Relaxed surfaces of KMnZnAs2 (I-4m2)

Miller indices refer to the conventional cell with roughly a = 4.1 Å, c = 13.2 Å. A slab's termination, or an adsorbate's site, needn't be the most stable one. Unless it was free, the lattice is the bulk crystal's, which may come from another functional.

A (001) slab (8 As, 4 K, 4 Mn and 4 Zn atoms, net moment 16 μB), relaxed in r2SCAN:
20
Lattice="5.8152 0 0 0 5.8152 0 0 0 29.3356" pbc="T T F"
K 0 0 8.265
As 2.908 0 9.818
As 0 2.908 9.818
Mn 1.463 1.463 11.294
Zn 4.351 1.464 11.27
Zn 1.464 4.351 11.27
Mn 4.352 4.352 11.294
As 0 0 12.731
As 2.908 2.908 12.757
K 2.908 0 14.668
K 0 2.908 14.668
As 0 0 16.579
As 2.908 2.908 16.605
Mn 4.371 1.444 18.041
Mn 1.444 4.371 18.041
Zn 1.443 1.443 18.065
Zn 4.372 4.372 18.065
As 2.908 0 19.518
As 0 2.908 19.518
K 2.908 2.908 21.07

A (001) slab (4 As, 2 K, 2 Mn and 2 Zn atoms, net moment 8 μB), relaxed in r2SCAN with the first 4 atoms held:
10
Lattice="4.112 0 0 0 4.112 0 0 0 27.3532" pbc="T T F"
K 0 0 12.685
As 2.056 2.056 14.668
Zn 2.056 0 16.129
Mn 0 2.056 16.129
As 0 0 7.859
Mn 2.056 0 9.232
Zn 0 2.056 9.248
As 2.056 2.056 10.674
As 0 0 17.672
K 2.056 2.056 19.115
